Relaxed structures from a DFT study of the asymmetric 46.8° grain boundary (1 -12 8)/(14 -3 2) (Σ19) in bcc Mo

They can include metastable forms and reference structures, such as a clean host or a free molecule. Learned potentials proposed many of the starting structures, and made any amorphous part.

A form of the boundary (Mo275), relaxed in r2SCAN:
275
Lattice="11.3603 0 -0.0126 -4.3693 12.6334 0.0031 -1.2906 3.9411 30.48" pbc="T T T"
Mo 4.602 3.936 0.091
Mo 4.579 7.096 0.248
Mo 2.407 11.832 0.16
Mo 6.778 2.345 0.396
Mo 4.588 10.241 0.47
Mo 6.781 5.483 0.62
Mo 8.955 0.747 0.712
Mo 6.77 8.635 0.797
Mo 8.961 3.891 0.96
Mo 6.763 11.773 1.027
Mo -2.403 7.027 1.136
Mo -0.216 2.282 1.268
Mo -2.409 10.175 1.347
Mo -0.219 5.431 1.497
Mo 1.96 0.68 1.591
Mo -0.226 8.567 1.66
Mo 1.956 3.815 1.824
Mo -0.234 11.716 1.91
Mo 1.961 6.952 1.985
Mo 4.143 2.21 2.141
Mo 1.984 10.113 2.206
Mo 6.338 0.613 2.445
Mo 4.153 5.344 2.358
Mo 4.136 8.514 2.495
Mo 6.357 3.776 2.717
Mo 6.313 6.896 2.828
Mo 4.163 11.669 2.802
Mo 8.519 2.194 3.017
Mo 6.304 10.067 3.077
Mo 10.683 0.562 3.324
Mo 8.526 5.295 3.285
Mo -2.841 8.445 3.379
Mo -0.637 3.769 3.556
Mo -2.871 11.587 3.629
Mo -0.66 6.859 3.788
Mo 1.522 2.078 3.89
Mo -0.648 9.954 3.938
Mo 1.553 5.215 4.138
Mo 1.542 8.405 4.173
Mo -0.724 13.105 4.238
Mo 3.703 3.543 4.404
Mo 1.551 11.476 4.463
Mo 5.944 1.995 4.611
Mo 3.702 6.734 4.555
Mo 3.718 9.939 4.946
Mo 5.768 8.3 5.01
Mo 5.896 5.151 5.056
Mo 3.715 13.133 5.129
Mo 10.219 2.234 5.435
Mo 8.015 6.804 5.361
Mo 5.807 11.46 5.488
Mo 7.998 3.7 5.605
Mo -3.284 9.905 5.58
Mo -3.429 13.03 5.923
Mo -0.962 5.22 6.014
Mo 1.266 6.979 6.173
Mo -1.112 8.206 6.182
Mo -1.127 11.144 6.179
Mo 3.466 4.901 6.558
Mo 1.03 12.75 6.587
Mo 1.189 2.978 6.687
Mo 1.731 9.682 6.653
Mo 5.32 2.669 6.999
Mo 6.839 8.597 7.249
Mo 4.075 7.279 7.312
Mo 3.164 11.813 7.432
Mo 9.799 0.994 7.452
Mo -1.414 13.277 7.609
Mo 8.542 6.208 7.722
Mo 7.345 11.333 7.949
Mo 5.915 4.815 8
Mo 1.381 5.365 7.985
Mo -1.166 3.664 8.152
Mo 4.552 9.667 8.23
Mo 0.223 10.59 8.364
Mo 7.557 2.067 8.535
Mo 3.237 3.04 8.542
Mo -2.332 8.886 8.601
Mo 1.897 7.986 8.799
Mo 0.686 1.243 8.925
Mo -0.715 6.302 9.198
Mo 6.326 7.111 9.151
Mo 0.7 13.098 9.223
Mo 5.07 12.111 9.409
Mo 3.687 5.5 9.518
Mo -1.945 11.387 9.584
Mo 8.067 4.527 9.652
Mo 2.412 10.485 9.766
Mo 1.041 3.721 9.921
Mo 6.801 9.645 10.043
Mo 5.461 2.954 10.081
Mo 9.814 2.03 10.303
Mo -0.237 8.799 10.251
Mo 4.117 7.969 10.422
Mo -1.536 13.885 10.609
Mo 8.534 7.1 10.697
Mo 2.847 12.996 10.72
Mo 1.494 6.267 10.89
Mo -4.13 12.153 11
Mo 5.885 5.421 11.11
Mo -1.115 4.552 11.272
Mo 0.221 11.332 11.278
Mo 4.59 10.448 11.405
Mo 3.27 3.735 11.556
Mo 7.641 2.864 11.704
Mo -2.401 9.619 11.659
Mo 1.955 8.771 11.861
Mo 0.637 2.028 11.978
Mo 6.331 7.928 12.094
Mo 0.661 13.83 12.195
Mo -0.663 7.069 12.289
Mo 5.022 12.964 12.394
Mo 3.693 6.241 12.53
Mo -1.965 12.132 12.636
Mo 8.077 5.369 12.714
Mo 2.403 11.278 12.833
Mo 1.074 4.537 12.946
Mo 6.771 10.429 13.068
Mo 5.454 3.691 13.152
Mo -0.221 9.583 13.287
Mo 9.82 2.835 13.373
Mo 4.145 8.735 13.48
Mo 2.834 2.006 13.625
Mo 8.512 7.887 13.719
Mo 2.835 13.782 13.795
Mo 1.522 7.044 13.94
Mo -4.158 12.944 14.043
Mo 5.892 6.197 14.145
Mo -1.1 5.346 14.349
Mo 0.217 12.102 14.282
Mo 4.585 11.247 14.471
Mo 3.267 4.509 14.594
Mo -2.407 10.405 14.705
Mo 7.64 3.651 14.782
Mo 1.958 9.553 14.907
Mo 0.644 2.817 15.028
Mo 6.331 8.711 15.135
Mo 0.649 14.602 15.243
Mo -0.664 7.859 15.344
Mo 5.023 13.753 15.451
Mo 3.709 7.017 15.572
Mo -1.973 12.92 15.697
Mo 8.074 6.165 15.774
Mo 2.4 12.061 15.885
Mo 1.082 5.323 16.008
Mo 6.767 11.224 16.13
Mo 5.449 4.468 16.197
Mo -0.225 10.373 16.334
Mo 9.824 3.626 16.436
Mo 4.145 9.526 16.539
Mo 2.832 2.789 16.684
Mo -2.846 8.683 16.76
Mo 2.833 14.564 16.854
Mo 1.522 7.835 16.999
Mo -4.153 13.735 17.106
Mo 5.888 6.987 17.192
Mo 0.213 12.879 17.328
Mo -1.105 6.141 17.412
Mo 4.592 12.033 17.533
Mo 3.263 5.293 17.646
Mo 7.632 4.438 17.843
Mo -2.41 11.201 17.765
Mo 1.974 10.33 17.949
Mo 0.644 3.606 18.085
Mo 6.33 9.501 18.19
Mo 5.005 2.74 18.284
Mo -0.665 8.642 18.385
Mo 5.03 14.542 18.501
Mo 3.712 7.799 18.618
Mo 8.068 6.951 18.82
Mo -1.975 13.706 18.775
Mo 2.397 12.835 18.923
Mo 1.077 6.123 19.074
Mo 5.446 5.238 19.201
Mo 6.781 12.018 19.207
Mo -0.218 11.149 19.369
Mo 9.797 4.418 19.479
Mo 4.172 10.304 19.589
Mo 2.82 3.575 19.759
Mo -2.867 9.47 19.782
Mo 7.203 2.685 19.87
Mo 1.549 8.601 20.057
Mo 5.903 7.772 20.228
Mo -4.147 14.54 20.176
Mo -1.135 6.925 20.436
Mo 0.206 13.616 20.398
Mo 4.626 12.849 20.558
Mo 3.254 6.085 20.714
Mo -2.401 12.043 20.827
Mo 7.612 5.183 20.895
Mo 1.979 11.07 20.961
Mo 0.597 4.46 21.07
Mo 4.967 3.472 21.256
Mo -0.659 9.459 21.328
Mo 6.381 10.269 21.281
Mo 4.981 15.328 21.554
Mo 3.77 8.585 21.68
Mo 7.999 7.685 21.878
Mo 2.43 13.53 21.937
Mo -1.89 14.504 21.944
Mo 5.444 5.98 22.115
Mo 1.115 6.903 22.249
Mo 6.833 12.906 22.327
Mo -1.678 5.237 22.53
Mo 4.285 11.205 22.494
Mo -0.249 11.755 22.479
Mo -2.875 10.362 22.758
Mo 7.081 3.293 22.87
Mo 2.502 4.757 23.047
Mo -4.132 15.576 23.027
Mo -1.173 7.973 23.23
Mo 1.591 9.292 23.167
Mo 0.347 13.901 23.48
Mo 3.936 6.888 23.826
Mo 4.478 13.592 23.792
Mo 4.637 3.821 23.892
Mo 2.201 11.669 23.921
Mo 6.794 5.426 24.3
Mo 6.779 8.364 24.297
Mo 4.401 9.591 24.306
Mo 6.629 11.35 24.465
Mo 9.095 3.54 24.556
Mo 8.951 6.665 24.899
Mo -2.331 12.871 24.874
Mo -0.14 5.11 24.991
Mo -4.552 14.336 25.044
Mo -2.349 9.766 25.118
Mo 1.951 3.437 25.35
Mo -0.229 11.419 25.423
Mo 1.948 6.631 25.533
Mo -0.101 8.27 25.469
Mo 1.965 9.836 25.924
Mo -0.277 14.575 25.869
Mo 4.116 5.094 26.016
Mo 1.963 13.028 26.075
Mo 6.391 3.465 26.241
Mo 4.125 8.165 26.306
Mo 4.114 11.355 26.341
Mo 6.315 6.617 26.541
Mo 4.145 14.492 26.589
Mo 6.326 9.711 26.691
Mo 8.538 4.983 26.85
Mo 6.304 12.802 26.923
Mo 8.508 8.125 27.1
Mo -2.859 11.275 27.194
Mo -5.016 16.008 27.155
Mo -0.637 6.503 27.402
Mo -2.852 14.377 27.462
Mo 1.504 4.902 27.677
Mo -0.646 9.675 27.651
Mo -0.691 12.794 27.762
Mo 1.53 8.057 27.984
Mo -0.672 15.958 28.034
Mo 1.513 11.226 28.121
Mo 3.683 6.457 28.273
Mo 1.524 14.36 28.338
Mo 3.705 9.618 28.494
Mo 5.901 4.855 28.569
Mo 3.711 12.755 28.655
Mo 5.893 8.003 28.819
Mo 3.707 15.89 28.888
Mo 5.886 11.139 28.982
Mo 8.076 6.395 29.132
Mo 5.883 14.289 29.211
Mo 8.07 9.543 29.343
Mo -1.096 4.797 29.452
Mo -3.294 12.679 29.519
Mo -1.103 7.935 29.682
Mo -3.289 15.823 29.767
Mo -1.114 11.088 29.859
Mo 1.078 6.329 30.009
Mo -1.111 14.226 30.083
Mo 1.088 9.474 30.232
Mo 3.259 4.738 30.319
Mo 1.065 12.634 30.388

A form of the boundary (Mo275), relaxed in r2SCAN:
275
Lattice="11.3603 0 -0.0007 -4.3693 12.6334 -0.0027 -1.4545 4.0069 30.4843" pbc="T T T"
Mo 4.607 3.934 0.085
Mo 2.404 11.834 0.163
Mo 4.578 7.095 0.253
Mo 6.784 2.344 0.395
Mo 4.584 10.241 0.476
Mo 6.788 5.482 0.619
Mo 8.953 0.748 0.71
Mo 6.769 8.635 0.798
Mo 8.966 3.888 0.958
Mo 6.761 11.775 1.031
Mo -2.402 7.025 1.139
Mo -0.213 2.284 1.277
Mo -2.413 10.172 1.347
Mo -0.222 5.431 1.491
Mo 1.959 0.679 1.586
Mo -0.228 8.569 1.666
Mo 1.959 3.812 1.814
Mo -0.234 11.715 1.915
Mo 1.957 6.953 1.985
Mo 4.153 2.208 2.134
Mo 1.975 10.111 2.215
Mo 4.163 5.35 2.35
Mo 6.338 0.617 2.444
Mo 4.131 8.513 2.499
Mo 6.373 3.779 2.714
Mo 6.318 6.898 2.833
Mo 4.154 11.664 2.801
Mo 8.529 2.195 3.034
Mo 6.298 10.067 3.08
Mo 10.672 0.564 3.309
Mo 8.532 5.292 3.291
Mo -2.841 8.451 3.382
Mo -0.638 3.75 3.574
Mo -2.879 11.594 3.628
Mo -0.665 6.856 3.785
Mo 1.544 2.086 3.905
Mo -0.653 9.954 3.956
Mo 1.554 5.223 4.088
Mo 1.536 8.397 4.19
Mo -0.722 13.118 4.226
Mo 3.744 3.568 4.366
Mo 1.543 11.485 4.48
Mo 5.945 2.01 4.624
Mo 3.702 6.742 4.553
Mo 5.763 8.304 5.003
Mo 3.694 9.942 4.958
Mo 5.909 5.164 5.066
Mo 3.703 13.128 5.113
Mo 8.03 6.817 5.372
Mo 10.286 2.186 5.496
Mo 5.787 11.459 5.483
Mo 8.024 3.683 5.606
Mo -3.292 9.901 5.588
Mo -3.476 12.982 5.905
Mo -0.975 5.202 5.993
Mo 1.232 6.912 6.171
Mo -1.123 8.221 6.181
Mo -1.167 11.195 6.184
Mo 1.262 3.308 6.291
Mo 3.386 4.892 6.552
Mo 1.659 9.67 6.65
Mo 0.987 12.78 6.593
Mo 5.234 2.712 6.986
Mo 4.025 7.309 7.315
Mo 6.791 8.624 7.253
Mo 3.108 11.811 7.413
Mo 5.302 13.607 7.472
Mo -1.504 13.377 7.573
Mo 8.468 6.219 7.734
Mo 5.86 4.845 7.99
Mo 7.281 11.366 7.951
Mo 1.306 5.417 8.07
Mo -1.254 3.685 8.153
Mo 4.486 9.681 8.231
Mo 0.163 10.635 8.359
Mo 7.461 2.092 8.527
Mo 3.182 3.091 8.577
Mo -2.393 8.924 8.596
Mo 1.825 8.014 8.795
Mo 0.614 1.296 8.882
Mo -0.793 6.337 9.219
Mo 6.262 7.142 9.156
Mo 0.624 13.138 9.218
Mo 4.997 12.131 9.429
Mo 3.626 5.534 9.523
Mo -2.014 11.43 9.57
Mo 8.005 4.553 9.657
Mo 2.345 10.516 9.769
Mo 0.964 3.747 9.931
Mo 6.738 9.677 10.045
Mo 5.395 2.987 10.088
Mo 9.746 2.054 10.3
Mo -0.304 8.834 10.252
Mo 4.051 8 10.425
Mo -1.61 13.92 10.601
Mo 8.467 7.136 10.7
Mo 2.77 13.024 10.727
Mo 1.43 6.305 10.918
Mo -4.196 12.188 10.997
Mo 5.819 5.452 11.112
Mo -1.182 4.586 11.284
Mo 0.15 11.366 11.277
Mo 4.524 10.476 11.41
Mo 3.206 3.766 11.571
Mo 7.576 2.894 11.705
Mo -2.466 9.657 11.658
Mo 1.887 8.804 11.863
Mo 0.569 2.06 11.972
Mo 6.27 7.961 12.097
Mo 0.592 13.861 12.196
Mo -0.732 7.105 12.296
Mo 4.956 12.997 12.399
Mo 3.629 6.273 12.535
Mo -2.034 12.167 12.631
Mo 8.01 5.399 12.719
Mo 2.334 11.312 12.835
Mo 1.006 4.57 12.952
Mo 6.706 10.461 13.07
Mo 5.387 3.722 13.156
Mo -0.288 9.617 13.287
Mo 9.753 2.863 13.376
Mo 4.08 8.768 13.482
Mo 2.766 2.037 13.628
Mo 8.446 7.919 13.724
Mo 2.768 13.812 13.797
Mo 1.454 7.076 13.949
Mo -4.225 12.973 14.045
Mo 5.825 6.227 14.15
Mo 0.149 12.134 14.284
Mo -1.166 5.376 14.357
Mo 4.52 11.279 14.471
Mo 3.201 4.54 14.6
Mo -2.473 10.437 14.706
Mo 7.574 3.683 14.787
Mo 1.892 9.586 14.909
Mo 0.578 2.847 15.03
Mo 6.266 8.744 15.137
Mo 0.583 14.633 15.24
Mo -0.731 7.889 15.348
Mo 4.956 13.786 15.455
Mo 3.643 7.047 15.576
Mo -2.04 12.95 15.698
Mo 8.008 6.196 15.779
Mo 2.334 12.093 15.885
Mo 1.015 5.354 16.014
Mo 6.701 11.257 16.128
Mo 5.386 4.499 16.201
Mo -0.291 10.406 16.336
Mo 9.76 3.66 16.44
Mo 4.081 9.557 16.536
Mo 2.766 2.821 16.688
Mo -2.911 8.714 16.762
Mo 2.768 14.596 16.857
Mo 1.455 7.865 17.003
Mo -4.218 13.77 17.109
Mo 5.823 7.016 17.198
Mo 0.148 12.911 17.329
Mo -1.171 6.172 17.415
Mo 4.529 12.063 17.533
Mo 3.2 5.321 17.65
Mo -2.476 11.234 17.766
Mo 7.569 4.466 17.854
Mo 1.906 10.36 17.95
Mo 0.578 3.637 18.086
Mo 6.267 9.528 18.19
Mo 4.943 2.772 18.289
Mo -0.735 8.672 18.388
Mo 4.966 14.573 18.513
Mo 3.647 7.829 18.622
Mo 8.001 6.976 18.827
Mo -2.041 13.739 18.781
Mo 2.329 12.867 18.914
Mo 1.011 6.157 19.075
Mo 5.384 5.267 19.208
Mo 6.717 12.047 19.201
Mo -0.284 11.181 19.373
Mo 9.731 4.445 19.488
Mo 4.104 10.328 19.567
Mo 2.765 3.609 19.758
Mo -2.932 9.498 19.785
Mo 7.145 2.713 19.884
Mo 1.483 8.633 20.06
Mo 5.839 7.799 20.233
Mo -4.211 14.579 20.185
Mo -1.203 6.956 20.44
Mo 0.14 13.646 20.397
Mo 4.571 12.886 20.554
Mo 3.189 6.117 20.716
Mo -2.47 12.08 20.828
Mo 7.549 5.203 20.915
Mo 1.908 11.099 20.962
Mo 0.537 4.502 21.056
Mo 4.911 3.495 21.267
Mo -0.727 9.491 21.329
Mo 6.328 10.296 21.266
Mo 4.921 15.338 21.603
Mo 3.71 8.619 21.69
Mo 7.928 7.709 21.889
Mo 2.353 13.542 21.908
Mo -1.926 14.541 21.959
Mo 5.372 5.998 22.126
Mo 1.048 6.952 22.255
Mo 6.789 12.948 22.332
Mo 4.229 11.216 22.416
Mo -1.747 5.267 22.534
Mo -0.325 11.788 22.495
Mo -2.933 10.414 22.751
Mo 7.038 3.257 22.913
Mo 0.233 3.026 23.013
Mo 2.426 4.822 23.072
Mo -1.256 8.009 23.232
Mo 1.51 9.324 23.17
Mo 0.301 13.921 23.5
Mo 3.875 6.963 23.835
Mo 4.547 3.853 23.892
Mo 2.148 11.741 23.933
Mo 4.272 13.325 24.194
Mo 6.702 5.439 24.301
Mo 6.658 8.412 24.304
Mo 4.302 9.721 24.314
Mo 6.51 11.431 24.492
Mo 9.011 3.651 24.58
Mo 8.826 6.732 24.897
Mo -2.49 12.95 24.879
Mo -0.253 5.174 25.002
Mo -4.752 14.448 24.989
Mo -2.495 9.816 25.113
Mo 1.832 3.505 25.372
Mo -0.374 11.469 25.419
Mo 1.841 6.691 25.528
Mo -0.229 8.329 25.482
Mo 1.833 9.891 25.932
Mo -0.411 14.624 25.861
Mo 3.992 5.148 26.005
Mo 1.79 13.065 26.119
Mo 6.256 3.515 26.259
Mo 3.999 8.236 26.296
Mo 3.981 11.41 26.397
Mo 6.188 6.679 26.529
Mo 3.991 14.547 26.581
Mo 6.2 9.777 26.7
Mo 8.413 5.039 26.857
Mo 6.173 12.883 26.911
Mo 8.376 8.182 27.103
Mo -2.998 11.341 27.194
Mo -5.137 16.07 27.176
Mo -0.763 6.566 27.405
Mo -2.994 14.438 27.452
Mo 1.381 4.969 27.684
Mo -0.783 9.735 27.652
Mo -0.838 12.854 27.771
Mo 1.404 8.12 27.986
Mo -0.804 16.016 28.041
Mo 1.372 11.283 28.136
Mo 3.56 6.522 28.27
Mo 1.382 14.425 28.351
Mo 3.578 9.68 28.501
Mo 5.769 4.918 28.57
Mo 3.575 12.821 28.672
Mo 5.763 8.064 28.82
Mo 3.575 15.954 28.899
Mo 5.757 11.202 28.994
Mo 7.947 6.461 29.139
Mo 5.748 14.349 29.208
Mo 7.937 9.608 29.346
Mo -1.227 4.859 29.454
Mo -3.431 12.745 29.527
Mo -1.234 7.998 29.687
Mo -3.418 15.885 29.775
Mo -1.253 11.151 29.866
Mo 0.951 6.392 30.009
Mo -1.249 14.289 30.09
Mo 0.957 9.538 30.233
Mo 3.131 4.799 30.322
Mo 0.927 12.699 30.4
